Relaxed structures from a DFT study of Mn on W's site beside an adatom of H in free-standing monolayer 2H-WSe2

They can include metastable forms and reference structures, such as a clean host or a free molecule. Learned potentials proposed many of the starting structures, and made any amorphous part.

A slab (HMnSe72W35, net moment 4 μB), relaxed in r2SCAN+rVV10:
109
Lattice="19.7951 0 0 -9.8975 17.143 0 0 0 19" pbc="T T F"
Se -8.176 16.137 7.646
Se 3.321 1.912 7.657
Se 6.619 1.905 7.68
Se 9.909 1.903 7.704
Se 13.2 1.894 7.737
Se -0.004 1.982 7.671
Se 14.842 4.748 7.724
Se -1.664 4.799 7.673
Se 1.66 4.812 7.656
Se 4.96 4.777 7.679
Se 8.258 4.766 7.696
Se 11.552 4.758 7.715
Se -3.309 7.623 7.708
Se -0.003 7.635 7.695
Se 3.305 7.639 7.688
Se 6.604 7.628 7.702
Se 9.898 7.622 7.712
Se 13.193 7.616 7.713
Se -4.953 10.472 7.708
Se -1.65 10.478 7.7
Se 1.652 10.486 7.705
Se 4.95 10.486 7.717
Se 8.241 10.481 7.74
Se 11.537 10.476 7.727
Se -6.6 13.315 7.703
Se -3.293 13.323 7.7
Se 0.009 13.331 7.707
Se -4.903 16.173 7.664
Se -1.631 16.184 7.694
Se 1.659 16.186 7.725
Se 16.488 1.86 7.776
Se 3.316 13.34 7.751
Se 9.852 13.328 7.764
Se 6.607 13.352 7.775
Se 4.957 16.176 7.765
Se 8.367 16.263 8.067
Mn 0.417 0.184 9.215
W 1.678 2.92 9.309
W 4.959 2.862 9.332
W 0 5.719 9.349
W 3.303 5.73 9.344
W -6.54 17.131 9.317
W -3.285 17.14 9.348
W 9.893 0.001 9.373
W -1.69 2.948 9.366
W 8.252 2.858 9.358
W 11.543 2.855 9.384
W 14.838 2.856 9.409
W -3.295 5.719 9.375
W 6.602 5.715 9.356
W 9.897 5.714 9.372
W 13.196 5.716 9.381
W -1.653 8.577 9.365
W 1.652 8.576 9.361
W 4.947 8.569 9.369
W 8.246 8.562 9.382
W 11.548 8.563 9.382
W 14.843 8.572 9.376
W -6.59 11.424 9.382
W -3.298 11.422 9.368
W -0.003 11.427 9.371
W 3.293 11.416 9.389
W 6.575 11.417 9.409
W 9.897 11.418 9.411
W 11.543 14.217 9.385
W -4.942 14.287 9.357
W -1.646 14.282 9.365
W 1.638 14.281 9.391
W 4.947 14.285 9.446
W 3.286 17.135 9.412
W 8.229 14.182 9.515
W 6.484 17.128 9.51
Se 0.004 1.909 10.927
Se 3.304 1.906 10.976
Se 6.594 1.907 11.01
Se 9.883 1.906 11.038
Se 1.659 4.774 11.012
Se 4.948 4.758 11.008
Se 8.242 4.759 11.027
Se 11.541 4.764 11.043
Se -3.298 7.626 11.037
Se 0.003 7.62 11.02
Se 3.296 7.614 11.026
Se 6.592 7.605 11.035
Se 9.896 7.61 11.045
Se 13.199 7.618 11.046
Se -4.942 10.474 11.043
Se -1.652 10.474 11.036
Se 1.636 10.465 11.041
Se -6.574 13.332 11.045
Se -3.299 13.333 11.026
Se -0.016 13.325 11.044
Se -8.234 16.202 10.964
Se -4.934 16.194 11.018
Se -1.657 16.189 11.028
Se 13.176 1.912 11.067
Se 16.505 1.945 11.084
Se -1.635 4.804 11.053
Se 14.845 4.778 11.052
Se 4.928 10.446 11.057
Se 8.24 10.449 11.062
Se 11.562 10.458 11.054
Se 6.541 13.25 11.138
Se 3.267 13.31 11.067
Se 9.938 13.287 11.111
Se 1.614 16.186 11.056
Se 4.843 16.171 11.149
H 9.226 16.79 11.134
Se 7.975 16.012 11.354

A slab (HMnSe72W35, net moment 6 μB), relaxed in r2SCAN+rVV10:
109
Lattice="19.7951 0 0 -9.8975 17.143 0 0 0 19" pbc="T T F"
Se 3.349 1.933 7.157
Se 6.628 1.909 7.208
Se 9.91 1.903 7.231
Se -0.009 2.026 7.151
Se 14.842 4.748 7.246
Se -1.667 4.821 7.186
Se 1.666 4.814 7.187
Se 4.967 4.785 7.208
Se 8.261 4.769 7.222
Se 11.552 4.758 7.241
Se -3.309 7.624 7.233
Se -0.001 7.638 7.222
Se 3.303 7.638 7.216
Se 6.604 7.63 7.231
Se 9.897 7.624 7.24
Se 13.192 7.616 7.235
Se -4.949 10.464 7.233
Se -1.65 10.475 7.225
Se 1.646 10.482 7.235
Se 11.533 10.479 7.246
Se -6.556 13.289 7.185
Se -3.283 13.322 7.222
Se 0.003 13.327 7.234
Se -8.148 16.122 7.152
Se -4.895 16.179 7.187
Se -1.631 16.183 7.216
Se 13.198 1.89 7.26
Se 16.498 1.852 7.304
Se 4.939 10.474 7.251
Se 8.236 10.484 7.259
Se 3.292 13.329 7.275
Se 6.554 13.32 7.27
Se 9.854 13.361 7.303
Se 1.643 16.182 7.251
Se 4.916 16.158 7.271
Se 8.319 16.231 7.611
Mn 0.467 0.27 8.711
W 3.376 0.035 8.827
W 1.719 2.905 8.827
W 9.887 -0.001 8.9
W 4.966 2.867 8.857
W 8.258 2.863 8.886
W 11.545 2.854 8.909
W 14.836 2.856 8.926
W -1.661 2.973 8.874
W -3.296 5.72 8.899
W -0.005 5.724 8.873
W 3.306 5.736 8.873
W 6.609 5.72 8.886
W 9.899 5.715 8.899
W 13.197 5.717 8.905
W -1.653 8.577 8.893
W 1.652 8.575 8.892
W 4.943 8.562 8.9
W 8.244 8.571 8.909
W 11.55 8.569 8.905
W 14.84 8.568 8.901
W -6.591 11.428 8.899
W -3.296 11.422 8.893
W -0.009 11.423 8.901
W 3.282 11.411 8.92
W 6.57 11.411 8.936
W 9.892 11.42 8.926
W -8.152 14.217 8.873
W -4.943 14.276 8.873
W -1.645 14.285 8.891
W 1.626 14.278 8.92
W -3.277 17.137 8.873
W 3.27 17.127 8.937
W 8.12 14.165 9.017
W 4.922 14.27 8.968
W 6.431 17.091 9.017
Se 0.002 1.898 10.44
Se -8.253 16.195 10.439
Se 3.322 1.918 10.515
Se 6.601 1.908 10.535
Se 1.661 4.766 10.529
Se 4.953 4.762 10.535
Se 0.002 7.619 10.549
Se -3.299 13.335 10.549
Se -4.94 16.198 10.529
Se 9.887 1.907 10.565
Se 13.18 1.91 10.589
Se 16.518 1.936 10.577
Se -1.637 4.807 10.579
Se 8.247 4.761 10.557
Se 11.544 4.764 10.568
Se 14.845 4.772 10.574
Se -3.3 7.625 10.563
Se 3.293 7.61 10.56
Se 6.595 7.608 10.565
Se 9.899 7.614 10.568
Se 13.196 7.618 10.572
Se 4.92 10.438 10.586
Se -4.944 10.472 10.563
Se -1.657 10.472 10.566
Se 1.628 10.461 10.573
Se 8.245 10.458 10.589
Se 11.556 10.469 10.573
Se -6.553 13.321 10.579
Se -0.024 13.322 10.573
Se 3.249 13.304 10.598
Se 9.937 13.336 10.577
Se -1.66 16.189 10.56
Se 1.602 16.184 10.586
Se 6.507 13.24 10.675
Se 8.137 16.126 10.702
Se 4.823 16.157 10.675
H 7.318 15.653 11.849

A slab (HMnSe72W35, charge +1, net moment 1 μB), relaxed in r2SCAN+rVV10:
109
Lattice="19.7951 0 0 -9.8975 17.143 0 0 0 19" pbc="T T F"
Se 0.01 1.947 7.199
Se 3.319 1.915 7.197
Se 6.615 1.907 7.212
Se 9.907 1.906 7.232
Se -1.657 4.767 7.227
Se 1.657 4.798 7.197
Se 4.96 4.775 7.212
Se 8.257 4.766 7.227
Se 11.55 4.76 7.24
Se 14.843 4.752 7.247
Se -3.305 7.616 7.236
Se -0.003 7.627 7.225
Se 3.304 7.631 7.224
Se 6.605 7.626 7.232
Se 9.898 7.622 7.24
Se 13.194 7.617 7.239
Se -4.954 10.472 7.235
Se -1.65 10.475 7.23
Se 1.652 10.481 7.235
Se 4.951 10.481 7.247
Se 11.537 10.478 7.247
Se -6.597 13.323 7.227
Se -3.294 13.326 7.226
Se 0.006 13.332 7.235
Se -8.206 16.177 7.2
Se -4.913 16.179 7.197
Se -1.636 16.188 7.224
Se 1.655 16.189 7.247
Se 13.2 1.9 7.259
Se 16.486 1.866 7.284
Se 8.246 10.48 7.259
Se 3.307 13.338 7.265
Se 6.594 13.339 7.284
Se 9.86 13.343 7.283
Se 4.952 16.183 7.284
Se 8.314 16.228 7.495
Mn 0.249 0.143 8.766
W 6.606 0.001 8.881
W 9.895 0.003 8.9
W -1.663 2.877 8.905
W 1.667 2.899 8.855
W 4.961 2.864 8.87
W 8.252 2.859 8.89
W 11.543 2.858 8.91
W 14.843 2.859 8.93
W 0.006 5.716 8.885
W 3.305 5.719 8.88
W 6.602 5.716 8.89
W 9.899 5.715 8.902
W 13.196 5.715 8.909
W 16.494 5.712 8.905
W -1.652 8.571 8.896
W 1.65 8.572 8.893
W 4.95 8.567 8.9
W 8.247 8.567 8.91
W 11.547 8.57 8.908
W 14.844 8.569 8.903
W -3.3 11.426 8.896
W -0.002 11.427 8.9
W 3.295 11.421 8.915
W 6.589 11.416 8.93
W 9.898 11.424 8.929
W 13.195 11.428 8.905
W -8.236 14.263 8.905
W -4.944 14.289 8.886
W -1.649 14.285 8.894
W 1.641 14.285 8.915
W -6.553 17.136 8.855
W 3.285 17.14 8.93
W 16.416 -0.001 9.007
W 8.208 14.215 9.007
W 4.943 14.282 8.955
Se 0.021 1.872 10.48
Se 3.305 1.907 10.519
Se 6.597 1.907 10.547
Se 1.658 4.767 10.55
Se 4.951 4.758 10.547
Se -8.265 16.224 10.48
Se 9.887 1.907 10.568
Se 13.18 1.914 10.589
Se 16.497 1.937 10.611
Se -1.636 4.776 10.568
Se 8.245 4.76 10.56
Se 11.542 4.765 10.573
Se 14.844 4.775 10.581
Se -3.297 7.621 10.567
Se 0.001 7.617 10.557
Se 3.297 7.611 10.558
Se 6.595 7.608 10.568
Se 9.898 7.613 10.573
Se 13.198 7.619 10.574
Se -4.946 10.476 10.567
Se -1.653 10.474 10.564
Se 1.639 10.466 10.57
Se 4.933 10.451 10.582
Se 8.248 10.456 10.589
Se 11.558 10.467 10.581
Se -6.579 13.337 10.568
Se -3.3 13.334 10.556
Se -0.014 13.328 10.57
Se 3.271 13.317 10.591
Se 6.549 13.27 10.638
Se 9.927 13.317 10.611
Se -4.939 16.194 10.55
Se -1.657 16.192 10.558
Se 1.621 16.189 10.582
Se 4.87 16.179 10.639
Se 8.159 16.139 10.755
H 7.249 15.612 11.803

A slab (HMnSe72W35, charge +1, net moment 1 μB), relaxed in r2SCAN+rVV10:
109
Lattice="19.7951 0 0 -9.8975 17.143 0 0 0 19" pbc="T T F"
Se -6.572 13.309 7.644
Se 6.573 13.309 7.644
Se 9.898 13.31 7.645
Se 3.26 1.932 7.741
Se 6.587 1.913 7.694
Se 9.898 1.909 7.684
Se 13.208 1.913 7.694
Se 16.535 1.932 7.741
Se -1.638 4.762 7.739
Se 1.639 4.762 7.739
Se 4.941 4.758 7.706
Se 8.245 4.758 7.684
Se 11.551 4.758 7.684
Se 14.854 4.758 7.706
Se -3.295 7.615 7.69
Se 0 7.609 7.714
Se 3.295 7.615 7.69
Se 6.595 7.608 7.674
Se 9.898 7.607 7.669
Se 13.201 7.608 7.674
Se -4.941 10.466 7.666
Se -1.646 10.473 7.677
Se 1.646 10.473 7.677
Se 4.941 10.466 7.666
Se 8.243 10.459 7.656
Se 11.553 10.459 7.656
Se -3.292 13.334 7.669
Se 0 13.336 7.673
Se 3.293 13.334 7.669
Se -8.221 16.163 7.663
Se -4.943 16.197 7.676
Se -1.65 16.199 7.679
Se 1.65 16.199 7.679
Se 4.944 16.197 7.676
Se 8.222 16.163 7.663
Se 0 1.83 7.975
Mn 9.898 16.854 9.242
W 9.898 0.003 9.347
W 9.898 5.711 9.344
W 4.954 8.573 9.342
W 8.248 8.565 9.332
W 11.548 8.565 9.332
W 14.841 8.573 9.342
W -3.298 11.429 9.336
W 0 11.433 9.342
W 3.299 11.429 9.336
W 6.596 11.419 9.324
W 9.898 11.412 9.315
W 13.199 11.419 9.324
W -8.22 14.243 9.306
W 8.22 14.243 9.306
W -4.949 14.28 9.332
W -1.648 14.289 9.339
W 1.648 14.289 9.339
W 4.95 14.28 9.332
W 3.327 -0.001 9.36
W 6.598 0.002 9.351
W 13.197 0.002 9.351
W 16.469 -0.001 9.36
W 4.949 2.857 9.38
W 8.248 2.857 9.353
W 11.547 2.857 9.353
W 14.847 2.857 9.38
W -3.304 5.731 9.377
W 0 5.725 9.41
W 3.305 5.731 9.377
W 6.601 5.716 9.354
W 13.194 5.716 9.354
W -1.654 8.583 9.358
W 1.655 8.583 9.358
W -1.691 2.935 9.473
W 1.692 2.934 9.473
Se -8.26 16.169 10.945
Se 8.261 16.169 10.945
Se 6.612 1.9 11.028
Se 9.898 1.903 11.017
Se 13.184 1.9 11.028
Se 4.967 4.773 11.035
Se 8.254 4.764 11.017
Se 11.542 4.764 11.016
Se 14.829 4.773 11.035
Se 6.606 7.627 11.01
Se 9.898 7.621 11.002
Se 13.189 7.627 11.01
Se -3.314 7.65 11.026
Se 0 7.661 11.038
Se 3.315 7.65 11.026
Se -4.953 10.481 11
Se -1.652 10.494 11.013
Se 1.653 10.494 11.013
Se 4.953 10.481 11
Se 8.251 10.472 10.99
Se 11.545 10.472 10.99
Se -6.593 13.317 10.997
Se -3.299 13.333 11
Se 0 13.338 11.006
Se 3.299 13.333 11
Se 6.594 13.317 10.997
Se 9.898 13.319 10.969
Se -4.935 16.169 11.018
Se -1.647 16.188 11.011
Se 1.647 16.188 11.011
Se 4.936 16.169 11.018
Se 3.325 1.888 11.069
Se 16.471 1.888 11.069
Se -1.687 4.859 11.1
Se 1.688 4.859 11.1
H -0.002 0.796 11.206
Se 0 2.273 11.356

A slab (HMnSe72W35, charge +1, net moment 3 μB), relaxed in r2SCAN+rVV10:
109
Lattice="19.7951 0 0 -9.8975 17.143 0 0 0 19" pbc="T T F"
Se -0.009 1.934 7.228
Se 3.325 1.915 7.201
Se 6.621 1.909 7.223
Se 9.903 1.908 7.247
Se -1.664 4.78 7.223
Se 1.655 4.788 7.21
Se 4.959 4.776 7.227
Se 8.254 4.771 7.241
Se -0.002 7.621 7.244
Se 3.303 7.629 7.239
Se 6.603 7.63 7.247
Se -4.948 10.468 7.248
Se -1.645 10.47 7.245
Se -6.58 13.309 7.238
Se -3.281 13.318 7.236
Se -8.131 16.138 7.151
Se -4.882 16.172 7.203
Se -1.625 16.184 7.236
Se 13.186 1.901 7.277
Se 16.466 1.879 7.307
Se 11.544 4.765 7.256
Se 14.833 4.758 7.265
Se -3.307 7.616 7.252
Se 9.894 7.627 7.255
Se 13.189 7.622 7.253
Se 1.654 10.479 7.252
Se 4.95 10.483 7.264
Se 8.244 10.489 7.276
Se 11.536 10.482 7.259
Se 0.012 13.328 7.251
Se 3.31 13.339 7.288
Se 6.593 13.348 7.308
Se 9.856 13.356 7.296
Se 1.653 16.189 7.266
Se 4.941 16.186 7.3
Se 8.33 16.269 7.578
Mn 0.414 0.093 8.75
W 6.621 0.001 8.892
W 9.893 0.004 8.917
W 1.669 2.887 8.861
W 4.963 2.86 8.88
W 8.25 2.863 8.904
W 11.534 2.862 8.927
W 14.823 2.866 8.949
W 18.093 2.918 8.913
W -0.002 5.702 8.899
W 3.3 5.716 8.895
W 6.601 5.719 8.904
W 9.894 5.72 8.917
W 13.188 5.724 8.924
W 16.496 5.711 8.92
W -1.652 8.569 8.912
W 1.652 8.568 8.91
W 4.948 8.566 8.917
W 8.245 8.572 8.925
W 11.544 8.576 8.922
W 14.841 8.57 8.918
W -6.595 11.421 8.917
W -3.294 11.421 8.91
W 0 11.422 8.916
W 3.294 11.418 8.934
W 6.586 11.421 8.949
W 9.901 11.434 8.942
W -8.219 14.266 8.906
W -4.927 14.283 8.894
W -1.643 14.281 8.908
W 1.639 14.284 8.934
W -6.53 17.126 8.853
W 16.362 0.012 9.044
W 8.206 14.222 9.029
W 4.941 14.29 8.98
W 3.277 17.141 8.953
Se -0.009 1.829 10.451
Se 3.307 1.897 10.524
Se -8.209 16.206 10.506
Se 6.598 1.907 10.559
Se 9.88 1.91 10.584
Se 13.164 1.918 10.61
Se 16.476 1.96 10.632
Se 1.653 4.749 10.56
Se -1.639 4.783 10.597
Se 4.948 4.755 10.558
Se 8.242 4.763 10.575
Se 11.535 4.772 10.589
Se 14.833 4.786 10.596
Se -3.3 7.62 10.581
Se 0.002 7.609 10.568
Se 3.296 7.606 10.575
Se 6.594 7.61 10.583
Se 9.895 7.619 10.588
Se 13.193 7.626 10.59
Se -4.942 10.475 10.582
Se -1.65 10.469 10.58
Se 1.639 10.461 10.588
Se 4.933 10.45 10.6
Se 8.25 10.464 10.603
Se 11.557 10.473 10.594
Se -6.567 13.332 10.573
Se -3.292 13.329 10.571
Se -0.013 13.324 10.587
Se 3.269 13.314 10.61
Se 9.935 13.33 10.621
Se -4.92 16.191 10.557
Se -1.652 16.188 10.574
Se 1.612 16.188 10.601
Se 6.549 13.273 10.66
Se 4.844 16.178 10.68
Se 8.147 16.158 10.759
H 7.291 15.63 11.849

A slab (HMnSe72W35, charge +1, net moment 3 μB), relaxed in r2SCAN+rVV10:
109
Lattice="19.7951 0 0 -9.8975 17.143 0 0 0 19" pbc="T T F"
Se -8.155 16.121 7.623
Se 6.583 1.912 7.715
Se 9.892 1.91 7.706
Se 13.2 1.918 7.721
Se 4.933 4.755 7.732
Se 8.238 4.758 7.707
Se 11.545 4.76 7.708
Se 14.848 4.769 7.732
Se -3.294 7.617 7.717
Se 0.001 7.606 7.745
Se 3.293 7.613 7.716
Se 6.591 7.606 7.697
Se 9.893 7.606 7.69
Se 13.198 7.61 7.697
Se -4.932 10.459 7.685
Se -1.639 10.471 7.7
Se 1.65 10.472 7.701
Se 4.942 10.466 7.687
Se 8.241 10.457 7.677
Se 11.555 10.453 7.673
Se -6.553 13.288 7.657
Se -3.279 13.328 7.687
Se 0.007 13.334 7.694
Se 3.298 13.335 7.695
Se 6.579 13.315 7.662
Se 9.902 13.304 7.654
Se -4.924 16.191 7.694
Se -1.643 16.196 7.7
Se 1.65 16.201 7.704
Se 4.93 16.196 7.678
Se 8.223 16.185 7.697
Se 3.248 1.93 7.762
Se 16.517 1.944 7.774
Se -1.644 4.77 7.761
Se 1.63 4.757 7.771
Se -0.026 1.798 8.057
Mn 10.019 16.743 9.229
W 6.596 11.424 9.344
W 9.903 11.412 9.331
W 13.207 11.407 9.342
W -8.203 14.231 9.312
W 8.232 14.244 9.317
W -4.937 14.269 9.347
W 6.607 0.001 9.371
W 9.897 0.005 9.37
W 13.201 0.001 9.374
W 16.415 0.011 9.375
W 4.942 2.849 9.401
W 8.243 2.856 9.375
W 11.536 2.859 9.377
W 14.834 2.871 9.408
W -3.308 5.737 9.407
W -0.008 5.723 9.442
W 3.3 5.73 9.404
W 6.596 5.715 9.378
W 9.891 5.713 9.367
W 13.188 5.722 9.379
W -1.654 8.585 9.385
W 1.657 8.584 9.385
W 4.953 8.574 9.366
W 8.245 8.564 9.353
W 11.544 8.565 9.353
W 14.84 8.574 9.366
W -3.293 11.426 9.357
W 0.005 11.434 9.366
W 3.303 11.428 9.359
W -1.641 14.286 9.361
W 1.65 14.29 9.362
W 4.959 14.293 9.352
W -6.567 17.128 9.369
W 1.683 2.931 9.503
W 18.072 2.977 9.518
Se 8.282 16.209 10.926
Se 6.607 1.897 11.05
Se 9.89 1.904 11.042
Se 8.248 4.763 11.04
Se 11.534 4.767 11.04
Se 6.604 7.626 11.033
Se 9.893 7.622 11.025
Se 13.184 7.632 11.034
Se -4.948 10.48 11.024
Se -1.648 10.496 11.038
Se 1.657 10.496 11.038
Se 4.958 10.484 11.024
Se 8.253 10.475 11.007
Se 11.545 10.472 11.009
Se -6.583 13.304 11.011
Se -3.292 13.329 11.022
Se 0.006 13.338 11.031
Se 3.308 13.336 11.018
Se 6.607 13.328 11.013
Se 9.907 13.32 10.98
Se -8.226 16.136 10.975
Se -4.928 16.163 11.03
Se -1.644 16.185 11.034
Se 1.648 16.19 11.034
Se 3.317 1.875 11.087
Se 13.172 1.903 11.051
Se 16.446 1.892 11.096
Se 4.962 4.767 11.058
Se 14.819 4.785 11.065
Se -1.699 4.884 11.149
Se 1.685 4.855 11.129
Se -3.318 7.658 11.052
Se 0.002 7.665 11.065
Se 3.316 7.651 11.052
Se 4.931 16.168 11.054
H -0.068 0.803 11.161
Se -0.022 2.272 11.377

A slab (HMnSe72W35, charge +1, net moment 5 μB), relaxed in r2SCAN+rVV10:
109
Lattice="19.7951 0 0 -9.8975 17.143 0 0 0 19" pbc="T T F"
Se -0.014 2.024 7.144
Se -8.151 16.118 7.145
Se 3.329 1.921 7.161
Se 6.623 1.906 7.201
Se 9.907 1.904 7.229
Se -1.67 4.809 7.191
Se 1.665 4.821 7.175
Se 4.963 4.781 7.201
Se 8.257 4.766 7.219
Se 11.547 4.758 7.238
Se 14.835 4.754 7.244
Se -3.308 7.624 7.229
Se -0.001 7.638 7.219
Se 3.307 7.642 7.215
Se 6.603 7.627 7.229
Se 9.895 7.619 7.238
Se 13.192 7.615 7.232
Se -4.948 10.464 7.229
Se -1.645 10.478 7.223
Se 1.655 10.487 7.234
Se 11.535 10.469 7.244
Se -6.567 13.291 7.191
Se -3.282 13.322 7.219
Se 0.013 13.331 7.234
Se -4.889 16.173 7.175
Se -1.625 16.184 7.215
Se 13.191 1.894 7.26
Se 16.474 1.869 7.286
Se 4.95 10.483 7.252
Se 8.237 10.475 7.26
Se 3.313 13.34 7.279
Se 6.59 13.338 7.292
Se 9.856 13.331 7.286
Se 1.656 16.187 7.252
Se 4.95 16.179 7.292
Se 8.363 16.256 7.611
Mn 0.446 0.257 8.683
W 1.676 2.915 8.817
W -6.534 17.135 8.817
W 9.892 0.002 8.9
W -1.701 2.946 8.875
W 4.959 2.862 8.85
W 8.251 2.86 8.883
W 11.539 2.857 8.91
W 14.83 2.861 8.928
W -3.3 5.721 8.897
W 0 5.719 8.869
W 3.306 5.73 8.868
W 6.603 5.714 8.883
W 9.895 5.712 8.898
W 13.191 5.719 8.904
W -1.653 8.577 8.89
W 1.654 8.576 8.889
W 4.948 8.565 8.9
W 8.244 8.563 8.91
W 11.549 8.563 8.904
W 14.84 8.567 8.898
W -6.592 11.424 8.897
W -3.295 11.421 8.89
W -0.003 11.426 8.899
W 3.293 11.418 8.921
W 6.585 11.414 8.94
W 9.894 11.411 8.928
W -8.196 14.195 8.875
W -4.944 14.283 8.869
W -1.643 14.286 8.889
W 1.638 14.284 8.921
W -3.281 17.14 8.868
W 3.28 17.138 8.94
W 16.37 0.003 9.032
W 8.189 14.174 9.032
W 4.948 14.284 8.973
Se -0.004 1.883 10.424
Se -8.268 16.197 10.424
Se 3.298 1.903 10.489
Se 6.592 1.906 10.532
Se 1.658 4.765 10.528
Se 4.948 4.754 10.533
Se 0.002 7.617 10.545
Se -3.299 13.335 10.545
Se -4.941 16.195 10.529
Se 9.88 1.908 10.566
Se 13.171 1.917 10.593
Se 16.493 1.962 10.605
Se -1.637 4.799 10.568
Se 8.242 4.758 10.556
Se 11.539 4.766 10.57
Se 14.839 4.782 10.574
Se -3.299 7.625 10.562
Se 3.295 7.61 10.556
Se 6.593 7.601 10.566
Se 9.898 7.609 10.57
Se 13.197 7.618 10.572
Se 4.929 10.443 10.587
Se 8.246 10.447 10.593
Se -4.942 10.472 10.562
Se -1.653 10.474 10.563
Se 1.635 10.464 10.572
Se 11.562 10.458 10.574
Se -6.56 13.325 10.569
Se -0.017 13.326 10.572
Se 3.266 13.313 10.599
Se 9.947 13.301 10.606
Se -1.659 16.19 10.556
Se 1.612 16.189 10.587
Se 6.538 13.253 10.669
Se 8.157 16.137 10.736
Se 4.85 16.177 10.669
H 7.314 15.65 11.856

A slab (HMnSe72W35, charge +1, net moment 1 μB), relaxed in HSE06:
109
Lattice="19.7233 0 0 -9.8616 17.0809 0 0 0 19" pbc="T T F"
Se 6.566 1.904 7.705
Se 9.862 1.9 7.694
Se 13.158 1.904 7.704
Se 4.924 4.741 7.716
Se 8.215 4.74 7.695
Se 11.508 4.74 7.694
Se 14.8 4.741 7.716
Se -1.635 4.751 7.747
Se 1.635 4.751 7.747
Se -3.283 7.588 7.701
Se 0 7.581 7.726
Se 3.283 7.588 7.702
Se 6.571 7.579 7.685
Se 9.862 7.578 7.68
Se 13.153 7.579 7.685
Se -4.92 10.425 7.677
Se -1.639 10.433 7.688
Se 1.639 10.433 7.688
Se 4.921 10.425 7.677
Se 8.212 10.418 7.667
Se 11.512 10.418 7.667
Se -6.539 13.252 7.651
Se -3.277 13.282 7.681
Se 0 13.284 7.684
Se 3.277 13.282 7.681
Se 6.539 13.252 7.651
Se 9.862 13.261 7.659
Se -8.169 16.09 7.667
Se -4.915 16.133 7.683
Se -1.641 16.137 7.69
Se 1.641 16.137 7.69
Se 4.915 16.133 7.682
Se 8.169 16.09 7.666
Se 3.253 1.924 7.753
Se 16.47 1.924 7.752
Se 0 1.853 7.963
W 8.218 8.532 9.34
W 11.506 8.532 9.34
W -6.569 11.374 9.332
W -3.285 11.384 9.344
W 3.285 11.384 9.344
W 6.569 11.374 9.332
W 9.862 11.367 9.323
W -8.176 14.178 9.313
W -4.928 14.225 9.34
W -1.64 14.235 9.347
W 1.64 14.235 9.347
W 4.928 14.225 9.339
W 8.176 14.178 9.312
Mn 9.861 16.789 9.254
W 6.578 -0.001 9.358
W 9.862 0.002 9.354
W 13.146 -0.001 9.358
W 4.935 2.847 9.386
W 8.22 2.845 9.36
W 11.504 2.845 9.36
W 14.789 2.847 9.386
W -3.294 5.712 9.384
W 0 5.706 9.417
W 3.294 5.712 9.385
W 6.578 5.694 9.362
W 9.862 5.689 9.352
W 13.146 5.694 9.361
W 4.936 8.54 9.351
W 14.788 8.54 9.35
W -1.648 8.551 9.367
W 1.649 8.551 9.367
W 0 11.39 9.351
W -6.53 17.074 9.365
W 6.53 17.074 9.364
W -1.686 2.932 9.475
W 1.687 2.932 9.476
Se 6.59 1.891 11.031
Se 9.862 1.895 11.022
Se 13.134 1.891 11.03
Se 8.224 4.745 11.02
Se 11.499 4.745 11.02
Se 4.949 4.755 11.039
Se 14.774 4.755 11.039
Se -3.303 7.622 11.031
Se 0 7.633 11.043
Se 3.303 7.622 11.031
Se 6.583 7.597 11.015
Se 9.862 7.591 11.006
Se 13.141 7.597 11.015
Se -4.933 10.44 11.006
Se 4.933 10.44 11.006
Se 8.22 10.432 10.994
Se 11.503 10.432 10.994
Se -1.646 10.454 11.018
Se 1.646 10.454 11.019
Se -6.561 13.261 11.005
Se -3.284 13.281 11.005
Se 0 13.287 11.012
Se 3.285 13.281 11.005
Se 6.561 13.262 11.005
Se 9.862 13.27 10.968
Se -8.211 16.098 10.958
Se -4.909 16.106 11.025
Se -1.639 16.127 11.016
Se 1.639 16.127 11.016
Se 4.91 16.106 11.024
Se 8.211 16.098 10.957
Se 3.317 1.879 11.067
Se 16.406 1.879 11.066
Se -1.684 4.844 11.104
Se 1.684 4.844 11.105
H 0.001 0.796 11.256
Se 0 2.276 11.349
